Relaxed structures: amorphous P0.7La0.3O2.2 on GaN

The learned potential PET-MAD made the insulator by melting and quenching. DFT then relaxed each cell, the stacks only partly.

A periodic stack with two interfaces, and hydrogen caps where the channel is cut (Ga120H18La10N120O84P24), relaxed in r2SCAN:
376
Lattice="9.5674 5.5237 0 -9.5674 5.5237 0 0 0 47.583" pbc="T T T"
Ga 6.186 5.569 0.001
Ga -1.52 2.791 0.083
Ga 0.006 5.532 0.104
Ga 1.549 8.295 0.067
Ga 4.756 2.749 0.189
Ga -3.211 5.471 0.175
N -8.011 4.642 0.519
N 1.645 4.608 0.526
N 7.883 4.632 0.54
N -3.136 1.887 0.637
N 3.145 7.376 0.616
N 0.048 1.856 0.684
N -4.811 4.53 0.679
N -1.569 4.615 0.684
N -6.377 7.311 0.678
N -3.202 7.32 0.686
N -0.073 7.405 0.659
N 4.734 4.548 0.787
Ga 1.624 4.594 2.524
Ga 0.017 1.846 2.6
Ga -3.184 1.85 2.591
Ga -7.977 4.615 2.562
Ga -4.797 4.587 2.607
Ga -1.587 4.601 2.636
Ga 7.954 4.611 2.551
Ga -6.386 7.359 2.605
Ga -3.189 7.366 2.63
Ga -0.015 7.373 2.61
Ga 3.19 7.355 2.572
Ga 4.772 4.605 2.656
N 0 0 3.237
N -4.784 2.762 3.237
N -1.595 2.762 3.237
N 1.595 2.762 3.237
N 4.784 2.762 3.237
N -6.378 5.524 3.237
N -3.189 5.524 3.237
N 0 5.524 3.237
N 3.189 5.524 3.237
N 6.378 5.524 3.237
N -1.595 8.286 3.237
N 1.595 8.286 3.237
Ga 0 0 5.194
Ga -4.784 2.762 5.194
Ga -1.595 2.762 5.194
Ga 1.595 2.762 5.194
Ga 4.784 2.762 5.194
Ga -6.378 5.524 5.194
Ga -3.189 5.524 5.194
Ga 0 5.524 5.194
Ga 3.189 5.524 5.194
Ga 6.378 5.524 5.194
Ga -1.595 8.286 5.194
Ga 1.595 8.286 5.194
N -3.189 1.841 5.835
N 0 1.841 5.835
N 3.189 1.841 5.835
N -7.973 4.603 5.835
N -4.784 4.603 5.835
N -1.595 4.603 5.835
N 1.595 4.603 5.835
N 4.784 4.603 5.835
N 7.973 4.603 5.835
N -3.189 7.365 5.835
N 0 7.365 5.835
N 3.189 7.365 5.835
Ga -3.189 1.841 7.792
Ga 0 1.841 7.792
Ga 3.189 1.841 7.792
Ga -7.973 4.603 7.792
Ga -4.784 4.603 7.792
Ga -1.595 4.603 7.792
Ga 1.595 4.603 7.792
Ga 4.784 4.603 7.792
Ga 7.973 4.603 7.792
Ga -3.189 7.365 7.792
Ga 0 7.365 7.792
Ga 3.189 7.365 7.792
N 0 0 8.432
N -4.784 2.762 8.432
N -1.595 2.762 8.432
N 1.595 2.762 8.432
N 4.784 2.762 8.432
N -6.378 5.524 8.432
N -3.189 5.524 8.432
N 0 5.524 8.432
N 3.189 5.524 8.432
N 6.378 5.524 8.432
N -1.595 8.286 8.432
N 1.595 8.286 8.432
Ga 0 0 10.389
Ga -4.784 2.762 10.389
Ga -1.595 2.762 10.389
Ga 1.595 2.762 10.389
Ga 4.784 2.762 10.389
Ga -6.378 5.524 10.389
Ga -3.189 5.524 10.389
Ga 0 5.524 10.389
Ga 3.189 5.524 10.389
Ga 6.378 5.524 10.389
Ga -1.595 8.286 10.389
Ga 1.595 8.286 10.389
N -3.189 1.841 11.029
N 0 1.841 11.029
N 3.189 1.841 11.029
N -7.973 4.603 11.029
N -4.784 4.603 11.029
N -1.595 4.603 11.029
N 1.595 4.603 11.029
N 4.784 4.603 11.029
N 7.973 4.603 11.029
N -3.189 7.365 11.029
N 0 7.365 11.029
N 3.189 7.365 11.029
H -3.189 1.841 12.049
H 0 1.841 12.049
H 3.189 1.841 12.049
H -7.973 4.603 12.049
H -1.595 4.603 12.049
H 4.784 4.603 12.049
H -3.189 7.365 12.049
H 0 7.365 12.049
H 3.189 7.365 12.049
H -3.189 1.841 16.009
H 0 1.841 16.009
H 3.189 1.841 16.009
H -7.973 4.603 16.009
H -1.595 4.603 16.009
H 4.784 4.603 16.009
H -3.189 7.365 16.009
H 0 7.365 16.009
H 3.189 7.365 16.009
N -3.189 1.841 17.029
N 0 1.841 17.029
N 3.189 1.841 17.029
N -7.973 4.603 17.029
N -4.784 4.603 17.029
N -1.595 4.603 17.029
N 1.595 4.603 17.029
N 4.784 4.603 17.029
N 7.973 4.603 17.029
N -3.189 7.365 17.029
N 0 7.365 17.029
N 3.189 7.365 17.029
Ga 0 0 17.669
Ga -4.784 2.762 17.669
Ga -1.595 2.762 17.669
Ga 1.595 2.762 17.669
Ga 4.784 2.762 17.669
Ga -6.378 5.524 17.669
Ga -3.189 5.524 17.669
Ga 0 5.524 17.669
Ga 3.189 5.524 17.669
Ga 6.378 5.524 17.669
Ga -1.595 8.286 17.669
Ga 1.595 8.286 17.669
N 0 0 19.626
N -4.784 2.762 19.626
N -1.595 2.762 19.626
N 1.595 2.762 19.626
N 4.784 2.762 19.626
N -6.378 5.524 19.626
N -3.189 5.524 19.626
N 0 5.524 19.626
N 3.189 5.524 19.626
N 6.378 5.524 19.626
N -1.595 8.286 19.626
N 1.595 8.286 19.626
Ga -3.189 1.841 20.266
Ga 0 1.841 20.266
Ga 3.189 1.841 20.266
Ga -7.973 4.603 20.266
Ga -4.784 4.603 20.266
Ga -1.595 4.603 20.266
Ga 1.595 4.603 20.266
Ga 4.784 4.603 20.266
Ga 7.973 4.603 20.266
Ga -3.189 7.365 20.266
Ga 0 7.365 20.266
Ga 3.189 7.365 20.266
N -3.189 1.841 22.223
N 0 1.841 22.223
N 3.189 1.841 22.223
N -7.973 4.603 22.223
N -4.784 4.603 22.223
N -1.595 4.603 22.223
N 1.595 4.603 22.223
N 4.784 4.603 22.223
N 7.973 4.603 22.223
N -3.189 7.365 22.223
N 0 7.365 22.223
N 3.189 7.365 22.223
Ga 0 0 22.863
Ga -4.784 2.762 22.863
Ga -1.595 2.762 22.863
Ga 1.595 2.762 22.863
Ga 4.784 2.762 22.863
Ga -6.378 5.524 22.863
Ga -3.189 5.524 22.863
Ga 0 5.524 22.863
Ga 3.189 5.524 22.863
Ga 6.378 5.524 22.863
Ga -1.595 8.286 22.863
Ga 1.595 8.286 22.863
N 0 0 24.82
N -4.784 2.762 24.82
N -1.595 2.762 24.82
N 1.595 2.762 24.82
N 4.784 2.762 24.82
N -6.378 5.524 24.82
N -3.189 5.524 24.82
N 0 5.524 24.82
N 3.189 5.524 24.82
N 6.378 5.524 24.82
N -1.595 8.286 24.82
N 1.595 8.286 24.82
Ga -3.18 1.841 25.44
Ga -4.782 4.609 25.408
Ga -1.586 4.594 25.43
Ga 4.784 4.602 25.414
Ga 0.002 1.823 25.479
Ga 3.197 1.847 25.492
Ga -7.97 4.608 25.483
Ga 1.588 4.602 25.466
Ga -3.174 7.386 25.513
Ga 0 7.366 25.491
Ga 3.166 7.378 25.481
Ga -1.59 10.118 25.509
N -4.747 4.607 27.316
N 4.773 4.62 27.305
N -3.162 1.848 27.393
N 0.017 1.778 27.415
N -1.567 4.552 27.353
N 1.591 4.586 27.436
N -7.905 4.655 27.419
N 0.03 7.312 27.416
N 3.229 1.868 27.495
N 7.951 4.594 27.472
N -3.139 7.396 27.492
N 3.141 7.413 27.451
Ga -4.765 2.76 27.916
Ga -3.168 5.504 27.912
Ga -1.556 2.733 28.001
Ga 1.585 2.745 28.046
Ga -6.301 5.527 28.01
Ga -0.01 5.496 28.015
Ga 3.19 5.544 27.954
Ga 6.353 5.525 27.964
Ga 4.834 2.83 28.077
Ga 1.526 8.382 28.199
Ga 0.022 10.931 28.187
Ga -1.445 8.292 28.306
O 0.078 9.118 29.312
O -4.597 3.01 29.746
O -2.905 5.22 29.735
O -5.922 5.263 29.827
O 3.45 5.458 29.765
O 6.007 5.562 29.782
O -1.325 2.625 29.935
O 1.221 2.825 29.89
O 4.829 3.334 29.884
O -0.386 5.558 29.869
O 0.136 0.576 30.049
O -1.935 7.523 30.178
P 4.746 4.826 30.331
O 2.519 8.645 30.268
P -1.752 6.013 30.416
P 0.045 2.069 30.52
P -5.706 3.862 30.465
La 0.562 9.589 31.521
O 4.718 5.011 31.813
La -2.911 3.204 31.919
O -5.14 3.992 31.858
O -1.959 5.632 31.889
O -0.032 2.158 32.023
O -1.708 9.821 32.329
O 0.103 7.355 32.464
O 4.479 2.645 32.821
O 6.851 6.627 32.778
O 1.519 5.225 33.054
O -6.998 6.469 33.057
La -2.741 7.702 33.123
O 2.091 9.212 33.3
P 7.404 5.351 33.398
P 0.679 6.383 33.454
P -5.708 7.028 33.674
O 3.774 7.278 33.763
La 3.903 4.82 33.928
O -4.555 6.1 33.991
O -1.758 3.629 34.153
O 6.324 4.616 34.214
O 8.676 5.669 34.212
P 2.661 8.173 34.201
O -0.619 5.896 34.261
La 0.834 1.604 34.475
O 1.408 7.213 34.602
O 3.334 2.276 34.952
P -1.135 4.636 35.047
O -2.209 7.663 35.383
O 3.072 8.796 35.575
O 0.131 3.965 35.667
O 2.502 4.901 35.956
O -7.77 5.456 35.968
O -2.062 5.222 36.113
P -2.28 6.844 36.651
P 2.288 9.699 36.664
P 1.428 4.256 36.785
O 1.67 2.789 37.064
O -3.668 6.802 37.229
O 1.205 8.829 37.228
La -5.996 6.845 37.331
O -6.185 4.565 37.627
O -1.169 7.036 37.627
O 0.864 5.08 37.89
La 0.858 7.294 38.929
O 0.776 1.139 39.235
O 3.165 6.191 39.453
O -5.614 6.911 39.672
O 3.941 3.837 39.793
O 5.602 5.667 39.854
O 7.946 6.19 39.949
O -1.008 8.569 39.968
O -3.48 8.107 40.107
P 4.03 5.358 40.303
P -0.114 1.009 40.366
O 1.972 9.408 40.411
P -5.054 8.015 40.482
P 6.745 5.802 40.904
P -2.147 8.44 40.898
O -0.344 2.312 41.235
O 1.088 6.754 41.339
O 0.177 10.941 41.424
O 7.069 4.384 41.495
P 1.54 10.074 41.654
O 4.029 5.389 41.79
O 4.324 2.508 41.944
O 6.516 6.761 41.993
O -1.977 7.506 42.055
O -7.157 5.43 42.487
P 1.509 7.486 42.551
O 0.874 8.951 42.62
P 0.057 2.927 42.657
O 1.518 3.169 42.697
O -0.896 4.054 42.881
O 2.905 7.57 43.055
O -0.249 1.74 43.684
O -4.261 4.666 43.737
O 0.646 6.758 43.745
La -2.014 5.906 43.78
La 4.886 6.417 43.929
La -6.463 7.258 43.935
O -3.838 7.333 44.104
O 6.04 4.319 44.216
O 7.046 6.894 44.711
P -1.09 1.589 45.037
P -3.538 8.556 44.972
P -4.559 4.578 45.201
P 1.135 6.617 45.249
O 2.397 5.807 45.434
O -0.431 0.39 45.73
O 1.957 2.297 45.729
O -4.804 3.13 45.673
O -5.779 5.434 45.69
O -2.18 8.232 45.703
O -0.117 5.878 45.8
O 1.273 8.035 45.798
O -0.977 2.896 45.853
O -3.263 5.148 45.903
O 4.82 3.042 45.951
O 4.868 6.101 46.337
Ga 1.639 2.722 47.436
Ga 3.313 5.561 47.392
Ga -0.073 0.072 47.55
Ga 4.783 8.174 47.521
Ga -6.338 5.52 47.574
Ga -1.687 8.293 47.559

A periodic stack with two interfaces, and hydrogen caps where the channel is cut (Ga120H18La10N120O84P24), relaxed in r2SCAN:
376
Lattice="9.5674 5.5237 0 -9.5674 5.5237 0 0 0 47.7743" pbc="T T T"
Ga -0.009 0.007 0.046
Ga 1.571 2.746 0.047
Ga -4.793 2.78 0.008
Ga 0.017 5.516 0.001
Ga 6.341 5.503 0.013
Ga -1.57 8.293 0.047
Ga 4.789 2.771 0.055
Ga -6.387 5.498 0.058
Ga 3.157 5.526 0.085
N -1.607 4.591 0.547
N -3.183 1.838 0.569
N 7.949 4.615 0.647
N -6.372 7.358 0.622
N -3.172 7.352 0.612
N 1.575 10.087 0.615
N -0.007 1.832 0.73
N -4.79 4.594 0.722
N 1.578 4.572 0.692
N 4.754 4.607 0.685
N -0.003 7.357 0.664
N 3.205 7.38 0.667
Ga -1.595 4.6 2.549
Ga -3.186 1.845 2.56
Ga -0.003 1.843 2.624
Ga 3.188 1.842 2.589
Ga -4.783 4.601 2.622
Ga 1.59 4.597 2.612
Ga 4.778 4.607 2.615
Ga 7.97 4.609 2.596
Ga -3.183 7.359 2.583
Ga 0.004 7.364 2.595
Ga 3.192 7.374 2.597
Ga 1.59 10.115 2.579
N 0 0 3.237
N -4.784 2.762 3.237
N -1.595 2.762 3.237
N 1.595 2.762 3.237
N 4.784 2.762 3.237
N -6.378 5.524 3.237
N -3.189 5.524 3.237
N 0 5.524 3.237
N 3.189 5.524 3.237
N 6.378 5.524 3.237
N -1.595 8.286 3.237
N 1.595 8.286 3.237
Ga 0 0 5.194
Ga -4.784 2.762 5.194
Ga -1.595 2.762 5.194
Ga 1.595 2.762 5.194
Ga 4.784 2.762 5.194
Ga -6.378 5.524 5.194
Ga -3.189 5.524 5.194
Ga 0 5.524 5.194
Ga 3.189 5.524 5.194
Ga 6.378 5.524 5.194
Ga -1.595 8.286 5.194
Ga 1.595 8.286 5.194
N -3.189 1.841 5.835
N 0 1.841 5.835
N 3.189 1.841 5.835
N -7.973 4.603 5.835
N -4.784 4.603 5.835
N -1.595 4.603 5.835
N 1.595 4.603 5.835
N 4.784 4.603 5.835
N 7.973 4.603 5.835
N -3.189 7.365 5.835
N 0 7.365 5.835
N 3.189 7.365 5.835
Ga -3.189 1.841 7.792
Ga 0 1.841 7.792
Ga 3.189 1.841 7.792
Ga -7.973 4.603 7.792
Ga -4.784 4.603 7.792
Ga -1.595 4.603 7.792
Ga 1.595 4.603 7.792
Ga 4.784 4.603 7.792
Ga 7.973 4.603 7.792
Ga -3.189 7.365 7.792
Ga 0 7.365 7.792
Ga 3.189 7.365 7.792
N 0 0 8.432
N -4.784 2.762 8.432
N -1.595 2.762 8.432
N 1.595 2.762 8.432
N 4.784 2.762 8.432
N -6.378 5.524 8.432
N -3.189 5.524 8.432
N 0 5.524 8.432
N 3.189 5.524 8.432
N 6.378 5.524 8.432
N -1.595 8.286 8.432
N 1.595 8.286 8.432
Ga 0 0 10.389
Ga -4.784 2.762 10.389
Ga -1.595 2.762 10.389
Ga 1.595 2.762 10.389
Ga 4.784 2.762 10.389
Ga -6.378 5.524 10.389
Ga -3.189 5.524 10.389
Ga 0 5.524 10.389
Ga 3.189 5.524 10.389
Ga 6.378 5.524 10.389
Ga -1.595 8.286 10.389
Ga 1.595 8.286 10.389
N -3.189 1.841 11.029
N 0 1.841 11.029
N 3.189 1.841 11.029
N -7.973 4.603 11.029
N -4.784 4.603 11.029
N -1.595 4.603 11.029
N 1.595 4.603 11.029
N 4.784 4.603 11.029
N 7.973 4.603 11.029
N -3.189 7.365 11.029
N 0 7.365 11.029
N 3.189 7.365 11.029
H -3.189 1.841 12.049
H 0 1.841 12.049
H 3.189 1.841 12.049
H -7.973 4.603 12.049
H -1.595 4.603 12.049
H 4.784 4.603 12.049
H -3.189 7.365 12.049
H 0 7.365 12.049
H 3.189 7.365 12.049
H -3.189 1.841 16.009
H 0 1.841 16.009
H 3.189 1.841 16.009
H -7.973 4.603 16.009
H -1.595 4.603 16.009
H 4.784 4.603 16.009
H -3.189 7.365 16.009
H 0 7.365 16.009
H 3.189 7.365 16.009
N -3.189 1.841 17.029
N 0 1.841 17.029
N 3.189 1.841 17.029
N -7.973 4.603 17.029
N -4.784 4.603 17.029
N -1.595 4.603 17.029
N 1.595 4.603 17.029
N 4.784 4.603 17.029
N 7.973 4.603 17.029
N -3.189 7.365 17.029
N 0 7.365 17.029
N 3.189 7.365 17.029
Ga 0 0 17.669
Ga -4.784 2.762 17.669
Ga -1.595 2.762 17.669
Ga 1.595 2.762 17.669
Ga 4.784 2.762 17.669
Ga -6.378 5.524 17.669
Ga -3.189 5.524 17.669
Ga 0 5.524 17.669
Ga 3.189 5.524 17.669
Ga 6.378 5.524 17.669
Ga -1.595 8.286 17.669
Ga 1.595 8.286 17.669
N 0 0 19.626
N -4.784 2.762 19.626
N -1.595 2.762 19.626
N 1.595 2.762 19.626
N 4.784 2.762 19.626
N -6.378 5.524 19.626
N -3.189 5.524 19.626
N 0 5.524 19.626
N 3.189 5.524 19.626
N 6.378 5.524 19.626
N -1.595 8.286 19.626
N 1.595 8.286 19.626
Ga -3.189 1.841 20.266
Ga 0 1.841 20.266
Ga 3.189 1.841 20.266
Ga -7.973 4.603 20.266
Ga -4.784 4.603 20.266
Ga -1.595 4.603 20.266
Ga 1.595 4.603 20.266
Ga 4.784 4.603 20.266
Ga 7.973 4.603 20.266
Ga -3.189 7.365 20.266
Ga 0 7.365 20.266
Ga 3.189 7.365 20.266
N -3.189 1.841 22.223
N 0 1.841 22.223
N 3.189 1.841 22.223
N -7.973 4.603 22.223
N -4.784 4.603 22.223
N -1.595 4.603 22.223
N 1.595 4.603 22.223
N 4.784 4.603 22.223
N 7.973 4.603 22.223
N -3.189 7.365 22.223
N 0 7.365 22.223
N 3.189 7.365 22.223
Ga 0 0 22.863
Ga -4.784 2.762 22.863
Ga -1.595 2.762 22.863
Ga 1.595 2.762 22.863
Ga 4.784 2.762 22.863
Ga -6.378 5.524 22.863
Ga -3.189 5.524 22.863
Ga 0 5.524 22.863
Ga 3.189 5.524 22.863
Ga 6.378 5.524 22.863
Ga -1.595 8.286 22.863
Ga 1.595 8.286 22.863
N 0 0 24.82
N -4.784 2.762 24.82
N -1.595 2.762 24.82
N 1.595 2.762 24.82
N 4.784 2.762 24.82
N -6.378 5.524 24.82
N -3.189 5.524 24.82
N 0 5.524 24.82
N 3.189 5.524 24.82
N 6.378 5.524 24.82
N -1.595 8.286 24.82
N 1.595 8.286 24.82
Ga 3.192 1.862 25.443
Ga -4.791 4.6 25.436
Ga -3.194 7.367 25.438
Ga 0.001 7.364 25.432
Ga 3.186 7.365 25.438
Ga -3.182 1.842 25.464
Ga 0.008 1.838 25.497
Ga -1.591 4.598 25.484
Ga 1.596 4.607 25.481
Ga 4.791 4.594 25.481
Ga 7.973 4.628 25.475
Ga 1.588 10.115 25.455
N -3.173 1.864 27.399
N 3.212 1.902 27.365
N -4.814 4.604 27.382
N 1.596 4.627 27.446
N 4.813 4.567 27.44
N 7.977 4.674 27.441
N -3.174 7.359 27.371
N -0.02 7.371 27.355
N 3.187 7.358 27.358
N 1.596 10.077 27.396
N 0.037 1.829 27.47
N -1.592 4.593 27.474
Ga -6.404 5.562 27.927
Ga -1.593 8.314 27.916
Ga -4.795 2.768 27.972
Ga -3.211 5.524 27.987
Ga 3.216 5.527 28.019
Ga 1.587 8.231 28.014
Ga -1.58 2.74 28.1
Ga 1.625 2.771 28.094
Ga -9.523 5.501 28.117
Ga -0.004 5.555 28.061
Ga 6.365 5.56 28.103
Ga -4.75 8.251 28.081
O -6.845 6.165 29.606
O -1.723 8.651 29.703
O -3.714 5.542 29.757
O 3.521 5.756 29.825
O 1.476 7.825 29.818
O 4.686 8.051 29.81
O -1.482 2.507 29.905
O 1.557 3.18 29.902
O -0.109 5.874 29.884
O 6.001 5.879 29.909
O -4.575 7.923 29.931
O 0.406 10.795 29.941
P 4.705 6.582 30.383
P -7.82 5.585 30.652
P -4.08 6.693 30.717
P 0.734 6.85 30.745
P -1.731 8.307 31.174
P -1.559 2.683 31.441
P 1.37 2.887 31.389
O -7.18 4.475 31.386
O -2.679 7.073 31.389
O 1.42 1.306 31.604
O -0.328 7.738 31.567
O -0.089 3.326 31.797
O -4.933 6.195 31.825
O 1.549 6.206 31.79
O -2.621 3.652 31.862
O 4.574 6.778 31.87
O -2.124 9.409 32.056
O -1.579 1.369 32.158
O 2.344 3.523 32.301
La -5.019 3.836 32.46
La 3.107 5.495 33.533
O 0.729 10.134 33.478
O 2.656 8.397 33.612
La 8.068 5.257 33.861
O 5.528 5.506 34.06
P 1.502 9.129 34.293
O 0.372 8.01 34.611
O -4.495 4.108 34.746
O -2.89 9.119 35.135
O 4.048 3.885 35.166
P 5.439 4.445 35.202
O 1.899 6.193 35.406
O 1.914 9.734 35.629
O -3.355 2.167 35.722
O -0.629 5.979 35.664
P 0.588 6.868 35.725
P -4.097 3.551 36.084
O 7.967 6.028 36.129
O 5.55 5.376 36.555
P 6.666 6.496 36.712
O -3.133 4.4 36.901
O -5.237 3.137 37.04
O 0.577 7.603 37.087
La -1.613 6.19 37.779
O -3.986 7.199 37.75
La 2.183 9.278 37.844
O 6.617 6.97 38.116
O 3.242 2.199 38.7
O -5.45 5.376 38.723
P -5.034 6.818 38.729
O -1.279 3.774 38.842
O 1.076 3.054 39.042
O 0.389 5.539 39.159
La -3.662 3.371 39.251
P -0.025 4.129 39.617
O -2.015 7.821 39.792
O 2.606 7.782 39.776
P 2.324 2.711 39.935
O -2.802 5.486 40.067
O -7.615 4.572 40.239
O -4.487 7.298 40.218
O 6.562 5.275 40.449
O 2.958 3.985 40.474
P -2.943 6.916 40.513
P 2.743 8.913 40.833
O 2.122 1.662 40.967
O -2.839 2.21 41.113
O -5.325 3.663 41.062
O 0.103 4.011 41.102
O -0.818 0.655 41.248
P 7.239 6.29 41.37
La 1.635 6.032 41.521
La 5.022 4.291 41.796
O 3.964 6.241 41.944
O -0.585 6.54 42.095
O -2.979 7.062 42.086
O 2.097 8.564 42.173
La -8.632 5.48 42.4
O 6.703 6 42.802
P -1.783 6.182 42.901
La 5.077 7.866 43.015
O -2.259 4.834 43.177
O -0.491 9.267 43.661
O 0.257 1.642 43.936
O -5.054 4.559 43.934
O 1.698 6.252 43.939
O 4.435 4.544 44.109
O -2.924 9.135 44.215
O -1.695 7.042 44.256
P -1.463 8.578 44.531
P 5.442 4.165 45.13
P 0.116 1.76 45.423
P -4.923 4.623 45.42
P 1.64 6.341 45.421
O -1.193 2.475 45.901
O -4.777 3.126 45.938
O 1.642 7.827 45.928
O 0.095 0.312 46.016
O 1.336 2.533 46.01
O 5.012 2.989 46.01
O -6.207 5.256 46.021
O 6.023 5.329 45.952
O -3.685 5.403 45.952
O 0.35 5.66 45.978
O -1.263 8.658 46.029
O 2.886 5.648 46.058
Ga -1.552 2.725 47.715
Ga 1.596 8.245 47.732
Ga -3.239 5.502 47.754
